Relaxed structures: Al2S2Se

One point defect at a time was put into Al2S2Se: S vacancy; Se-on-S antisite. The perfect cell has 40 atoms. Its lattice was held, and the atoms relaxed.

Al2S2Se (I41md), relaxed in HSE06:
{"group": "I4_1md", "cell": {"a": 6.867, "c": 10.464}, "sites": [["Al", "8b", 0, 0.2748, 0.2499], ["S", "8b", 0, 0.2445, 0.0333], ["Se", "4a", 0, 0, 0.3813]]}

A neutral S vacancy in Al2S2Se (I41md), 40-atom cell, relaxed in HSE06:
39
Lattice="6.8667 6.8667 0 -6.8667 6.8667 0 6.8667 0 10.4638" pbc="T T T"
Al 0 5.384 0.002
Al 0 12.292 0.056
Al 0 1.712 0.323
Se 3.419 3.387 1.192
Se 3.448 10.253 1.192
S 0 8.666 2.242
S 0 5.127 2.274
S 0 12.018 2.317
Al -1.453 3.352 2.467
Al 1.453 3.352 2.467
Al -1.568 10.326 2.612
Al 1.568 10.326 2.612
Se -3.337 6.789 3.827
Se 3.337 6.789 3.827
S 1.702 3.279 4.753
S 5.165 10.146 4.753
S 5.059 3.431 4.877
S 1.808 10.298 4.877
Al 3.439 1.817 5.185
Al 3.311 4.915 5.221
Al 3.427 8.683 5.185
Al 3.556 11.781 5.221
Se 6.867 6.746 6.457
Se 0 6.939 6.565
S 3.385 1.677 7.463
S 3.345 5.195 7.5
S 3.481 8.543 7.463
S 3.521 12.061 7.5
Al 4.97 6.816 7.82
Al 8.763 6.816 7.82
Al 1.877 6.948 7.948
Al 11.857 6.948 7.948
Se 6.867 10.41 9.122
Se 6.867 3.448 9.184
S 5.189 6.916 10.089
S 8.544 6.916 10.089
S 1.669 6.981 10.234
S 12.064 6.981 10.234
Al 6.867 8.476 10.431

A neutral S vacancy in Al2S2Se (I41md), 40-atom cell, relaxed in PBEsol:
39
Lattice="6.8089 6.8089 0 -6.8089 6.8089 0 6.8089 0 10.34" pbc="T T T"
Al 0 5.343 0.011
Al 0 12.194 0.059
Al 0 1.708 0.337
Se 3.394 3.366 1.119
Se 3.415 10.175 1.119
S 0 8.573 2.242
S 0 5.119 2.285
S 0 11.955 2.324
Al -1.438 3.321 2.424
Al 1.438 3.321 2.424
Al -1.56 10.249 2.582
Al 1.56 10.249 2.582
Se -3.291 6.718 3.726
Se 3.291 6.718 3.726
S 1.658 3.226 4.712
S 5.15 10.035 4.712
S 5.044 3.405 4.851
S 1.765 10.214 4.851
Al 3.421 1.786 5.118
Al 3.388 8.595 5.118
Al 3.267 4.865 5.16
Al 3.542 11.674 5.16
Se 6.809 6.66 6.326
Se 0 6.898 6.438
S 3.346 1.688 7.397
S 3.302 5.119 7.443
S 3.463 8.497 7.397
S 3.507 11.927 7.443
Al 4.932 6.744 7.725
Al 8.686 6.744 7.725
Al 1.856 6.899 7.86
Al 11.762 6.899 7.86
Se 6.809 3.419 9.036
Se 6.809 10.336 8.963
S 5.115 6.864 9.997
S 8.503 6.864 9.997
S 1.685 6.932 10.149
S 11.932 6.932 10.149
Al 6.809 8.416 10.304

A neutral S vacancy in Al2S2Se (I41md), 40-atom cell, relaxed in r2SCAN:
39
Lattice="6.8635 6.8635 0 -6.8635 6.8635 0 6.8635 0 10.4287" pbc="T T T"
Al 0 5.381 0.001
Al 0 12.284 0.053
Al 0 1.705 0.317
Se 3.421 3.395 1.181
Se 3.443 10.258 1.181
S 0 8.658 2.243
S 0 5.123 2.271
S 0 12.02 2.315
Al -1.45 3.344 2.454
Al 1.45 3.344 2.454
Al -1.564 10.323 2.604
Al 1.564 10.323 2.604
Se -3.327 6.79 3.807
Se 3.327 6.79 3.807
S 1.699 3.275 4.742
S 5.165 10.138 4.742
S 5.063 3.435 4.869
S 1.8 10.298 4.869
Al 3.442 1.82 5.169
Al 3.307 4.912 5.201
Al 3.421 8.683 5.169
Al 3.556 11.776 5.201
Se 6.863 6.746 6.43
Se 0 6.938 6.532
S 3.385 1.681 7.445
S 3.479 8.545 7.445
S 3.343 5.187 7.479
S 3.521 12.05 7.479
Al 4.965 6.813 7.794
Al 8.762 6.813 7.794
Al 1.877 6.944 7.917
Al 11.85 6.944 7.917
Se 6.863 3.446 9.142
Se 6.863 10.4 9.084
S 5.181 6.91 10.063
S 8.546 6.91 10.063
S 1.674 6.973 10.203
S 12.053 6.973 10.203
Al 6.863 8.467 10.397

A neutral Se-on-S antisite in Al2S2Se (I41md), 40-atom cell, relaxed in HSE06:
40
Lattice="6.8667 6.8667 0 -6.8667 6.8667 0 6.8667 0 10.4638" pbc="T T T"
Al 0 8.398 0.005
Se 3.44 3.455 1.242
Se 3.427 10.321 1.242
S 0 11.952 2.244
S 0 5.108 2.258
S 0 8.601 2.272
Se 0 1.627 2.37
Al -1.569 3.457 2.638
Al 1.569 3.457 2.638
Al -1.543 10.284 2.613
Al 1.543 10.284 2.613
Se -3.453 6.893 3.863
Se 3.453 6.893 3.863
S 5.123 3.438 4.88
S 1.768 3.478 4.904
S 1.743 10.305 4.88
S 5.098 10.344 4.904
Al 3.43 1.911 5.243
Al 3.463 5.002 5.231
Al 3.437 8.778 5.243
Al 3.404 11.868 5.231
Se 0 6.858 6.453
Se 6.867 6.895 6.477
S 3.443 1.687 7.506
S 3.453 5.195 7.494
S 3.424 8.554 7.506
S 3.414 12.062 7.494
Al 1.888 6.858 7.828
Al 11.845 6.858 7.828
Al 4.98 6.884 7.853
Al 8.753 6.884 7.853
Se 6.867 3.421 9.081
Se 6.867 10.271 9.076
S 1.679 6.841 10.089
S 12.054 6.841 10.089
S 5.187 6.856 10.118
S 8.546 6.856 10.118
Al 6.867 1.52 10.438
Al 6.867 12.163 10.44
Al 6.867 5.308 10.456

A neutral Se-on-S antisite in Al2S2Se (I41md), 40-atom cell, relaxed in PBEsol:
40
Lattice="6.8089 6.8089 0 -6.8089 6.8089 0 6.8089 0 10.34" pbc="T T T"
Al 0 8.329 0.005
Se 3.41 3.424 1.172
Se 3.399 10.233 1.172
S 0 11.876 2.244
S 0 5.095 2.257
S 0 8.494 2.274
Se 0 1.581 2.377
Al -1.559 3.426 2.605
Al 1.559 3.426 2.605
Al -1.535 10.192 2.581
Al 1.535 10.192 2.581
Se -3.432 6.839 3.762
Se 3.432 6.839 3.762
S 5.11 3.407 4.85
S 1.699 10.216 4.85
S 1.723 3.455 4.874
S 5.086 10.264 4.874
Al 3.397 1.894 5.182
Al 3.437 4.966 5.167
Al 3.412 8.703 5.182
Al 3.372 11.775 5.167
Se 0 6.801 6.323
Se 6.809 6.841 6.343
S 3.415 1.705 7.448
S 3.426 5.124 7.433
S 3.394 8.514 7.448
S 3.383 11.933 7.433
Al 1.869 6.802 7.735
Al 11.749 6.802 7.735
Al 4.943 6.83 7.758
Al 8.675 6.83 7.758
Se 6.809 3.388 8.918
Se 6.809 10.181 8.913
S 1.695 6.781 9.999
S 5.114 6.797 10.026
S 8.504 6.797 10.026
S 11.923 6.781 9.999
Al 6.809 1.51 10.319
Al 6.809 5.257 10.328
Al 6.809 12.054 10.315

A neutral Se-on-S antisite in Al2S2Se (I41md), 40-atom cell, relaxed in r2SCAN:
40
Lattice="6.8635 6.8635 0 -6.8635 6.8635 0 6.8635 0 10.4287" pbc="T T T"
Al 0 8.393 0.003
Se 3.438 3.454 1.23
Se 3.426 10.318 1.23
S 0 11.951 2.241
S 0 5.113 2.256
S 0 8.593 2.268
Se 0 1.626 2.367
Al -1.566 3.458 2.628
Al 1.566 3.458 2.628
Al -1.541 10.279 2.602
Al 1.541 10.279 2.602
Se -3.449 6.887 3.843
Se 3.449 6.887 3.843
S 5.126 3.435 4.868
S 1.762 3.475 4.892
S 1.738 10.298 4.868
S 5.101 10.338 4.892
Al 3.428 1.911 5.224
Al 3.461 4.995 5.213
Al 3.435 8.774 5.224
Al 3.402 11.859 5.213
Se 0 6.855 6.424
Se 6.863 6.89 6.447
S 3.441 1.69 7.486
S 3.451 5.187 7.475
S 3.422 8.554 7.486
S 3.412 12.051 7.475
Al 1.889 6.854 7.8
Al 4.976 6.881 7.825
Al 8.751 6.881 7.825
Al 11.837 6.854 7.8
Se 6.863 3.421 9.043
Se 6.863 10.267 9.037
S 1.683 6.838 10.061
S 12.044 6.838 10.061
S 5.179 6.854 10.089
S 8.548 6.854 10.089
Al 6.863 1.518 10.401
Al 6.863 5.309 10.42
Al 6.863 12.16 10.404
